Relaxed structures: Fm-3m Rh(100) on I4/mmm Ba2SnO4(001)

9 cells of Rh(100) on 4 of Ba2SnO4(001), with [01-1] along [010]; the film is strained by +3.0% and +3.0% in the plane and −2.5% along its normal. The learned potential PET-MAD placed the film on the substrate, for up to three pairs of terminations. DFT then relaxed up to 6 Å on each side of the interface, with the rest of the substrate held and the rest of the film rigid, and the same atoms of each slab alone.

The interface (Ba24O48Rh63Sn12), relaxed in r2SCAN+rVV10:
147
Lattice="8.2876 0 0 0 8.2876 0 0 0 44.8" pbc="T T F"
O 4.139 0.004 7.074
O 8.283 0.004 7.074
O 4.139 4.147 7.074
O 8.283 4.147 7.074
Ba 2.072 2.072 7.172
Ba 6.216 2.072 7.172
Ba 2.072 6.216 7.172
Ba 6.216 6.216 7.172
O 2.069 0.001 9.116
Sn 4.14 0.001 9.113
O 6.213 0.001 9.116
Sn 8.284 0.001 9.113
O 4.142 2.074 9.116
O 8.286 2.074 9.116
O 2.069 4.144 9.116
Sn 4.14 4.145 9.113
O 6.213 4.144 9.116
Sn 8.284 4.145 9.113
O 4.142 6.217 9.116
O 8.286 6.217 9.116
Ba 2.067 2.071 11.058
Ba 6.211 2.071 11.058
Ba 2.067 6.215 11.058
Ba 6.211 6.215 11.058
O -0.001 0.005 11.182
O 4.143 0.005 11.182
O -0.001 4.149 11.182
O 4.143 4.149 11.182
O 2.072 2.072 13.679
O 6.216 2.072 13.679
O 2.072 6.216 13.679
O 6.216 6.216 13.679
Ba 0 0 13.803
Ba 4.144 0 13.803
Ba 0 4.144 13.803
Ba 4.144 4.144 13.803
O 2.072 0 15.75
O 6.216 0 15.75
O 0 2.072 15.75
Sn 2.072 2.072 15.75
O 4.144 2.072 15.75
Sn 6.216 2.072 15.75
O 2.072 4.144 15.75
O 6.216 4.144 15.75
O 0 6.216 15.75
Sn 2.072 6.216 15.75
O 4.144 6.216 15.75
Sn 6.216 6.216 15.75
Ba 0 0 17.696
Ba 4.144 0 17.696
Ba 0 4.144 17.696
Ba 4.144 4.144 17.696
O 2.072 2.072 17.82
O 6.216 2.072 17.82
O 2.072 6.216 17.82
O 6.216 6.216 17.82
O 4.183 0.037 20.325
O 8.253 0.038 20.325
O 4.183 4.107 20.326
O 8.252 4.107 20.326
Ba 2.073 2.072 20.442
Ba 2.074 6.216 20.428
Ba 6.217 6.216 20.442
Ba 6.218 2.072 20.456
O 2.074 0.012 22.303
O 2.074 4.133 22.302
O 4.157 6.216 22.302
O 8.278 6.216 22.302
Sn 0.006 4.148 22.391
Sn 4.142 4.148 22.391
Sn 0.006 8.284 22.391
Sn 4.142 8.284 22.391
O 6.218 0.008 22.453
O 4.154 2.072 22.453
O 8.282 2.072 22.453
O 6.218 4.136 22.453
Ba 2.074 6.217 24.244
Ba 2.074 2.073 24.323
Ba 6.218 6.216 24.323
Ba 6.218 2.071 24.361
O 0.105 4.248 24.474
O 4.043 4.248 24.474
O 0.105 8.185 24.474
O 4.043 8.186 24.474
Rh 0.522 4.667 26.619
Rh 3.625 4.668 26.619
Rh 0.522 7.77 26.619
Rh 3.624 7.769 26.619
Rh 0.632 2.075 27.013
Rh 3.515 2.075 27.013
Rh 6.217 4.778 27.013
Rh 6.217 7.66 27.013
Rh 6.217 2.075 27.116
Rh 2.074 6.219 28.356
Rh 2.073 0.596 28.574
Rh 2.073 3.554 28.574
Rh 4.738 6.219 28.574
Rh 7.697 6.219 28.574
Rh 4.796 0.654 28.749
Rh 7.638 0.654 28.749
Rh 4.796 3.496 28.749
Rh 7.638 3.496 28.749
Rh 0.743 2.075 30.475
Rh 3.404 2.075 30.475
Rh 6.217 2.075 30.506
Rh 0.738 4.883 30.468
Rh 3.409 4.883 30.468
Rh 6.217 4.889 30.475
Rh 6.217 7.55 30.475
Rh 0.738 7.555 30.468
Rh 3.409 7.555 30.468
Rh 2.073 0.694 32.343
Rh 4.836 0.694 32.343
Rh 7.598 0.694 32.343
Rh 2.073 3.456 32.343
Rh 4.836 3.456 32.343
Rh 7.598 3.456 32.343
Rh 2.073 6.219 32.343
Rh 4.836 6.219 32.343
Rh 7.598 6.219 32.343
Rh 0.693 2.076 34.189
Rh 3.455 2.076 34.189
Rh 6.218 2.076 34.189
Rh 0.693 4.838 34.189
Rh 3.455 4.838 34.189
Rh 6.218 4.838 34.189
Rh 0.693 7.601 34.189
Rh 3.455 7.601 34.189
Rh 6.218 7.601 34.189
Rh 2.074 0.692 36.038
Rh 4.837 0.692 36.038
Rh 7.599 0.692 36.038
Rh 2.074 3.455 36.038
Rh 4.837 3.455 36.038
Rh 7.599 3.455 36.038
Rh 2.074 6.217 36.038
Rh 4.837 6.217 36.038
Rh 7.599 6.217 36.038
Rh 0.697 2.072 37.77
Rh 3.459 2.072 37.77
Rh 6.222 2.072 37.77
Rh 0.697 4.835 37.77
Rh 3.459 4.835 37.77
Rh 6.222 4.835 37.77
Rh 0.697 7.597 37.77
Rh 3.459 7.597 37.77
Rh 6.222 7.597 37.77

The strained slab of Fm-3m Rh(100) alone (Rh63), relaxed in r2SCAN+rVV10:
63
Lattice="8.2876 0 0 0 8.2876 0 0 0 24" pbc="T T F"
Rh 0.691 2.078 6.536
Rh 3.453 2.078 6.536
Rh 6.216 2.078 6.536
Rh 0.691 4.84 6.536
Rh 3.453 4.84 6.536
Rh 6.216 4.84 6.536
Rh 0.691 7.603 6.536
Rh 3.453 7.603 6.536
Rh 6.216 7.603 6.536
Rh 2.072 0.697 8.29
Rh 4.834 0.697 8.29
Rh 7.597 0.697 8.29
Rh 2.072 3.459 8.29
Rh 4.834 3.459 8.29
Rh 7.597 3.459 8.29
Rh 2.072 6.222 8.29
Rh 4.834 6.222 8.29
Rh 7.597 6.222 8.29
Rh 0.691 2.078 10.13
Rh 3.453 2.078 10.13
Rh 6.216 2.078 10.13
Rh 0.691 4.841 10.13
Rh 3.453 4.841 10.13
Rh 6.216 4.841 10.13
Rh 0.691 7.603 10.13
Rh 3.453 7.603 10.13
Rh 6.216 7.603 10.13
Rh 2.072 0.697 11.999
Rh 4.834 0.697 11.999
Rh 7.597 0.697 11.999
Rh 2.072 3.459 11.999
Rh 4.834 3.459 11.999
Rh 7.597 3.459 11.999
Rh 2.072 6.222 11.999
Rh 4.834 6.222 11.999
Rh 7.597 6.222 11.999
Rh 0.691 2.079 13.845
Rh 3.454 2.079 13.845
Rh 6.216 2.079 13.845
Rh 0.691 4.841 13.845
Rh 3.454 4.841 13.845
Rh 6.216 4.841 13.845
Rh 0.691 7.604 13.845
Rh 3.454 7.604 13.845
Rh 6.216 7.604 13.845
Rh 2.072 0.695 15.695
Rh 4.835 0.695 15.695
Rh 7.598 0.695 15.695
Rh 2.072 3.458 15.695
Rh 4.835 3.458 15.695
Rh 7.598 3.458 15.695
Rh 2.072 6.22 15.695
Rh 4.835 6.22 15.695
Rh 7.598 6.22 15.695
Rh 0.695 2.075 17.426
Rh 3.457 2.075 17.426
Rh 6.22 2.075 17.426
Rh 0.695 4.838 17.426
Rh 3.457 4.838 17.426
Rh 6.22 4.838 17.426
Rh 0.695 7.6 17.426
Rh 3.457 7.6 17.426
Rh 6.22 7.6 17.426
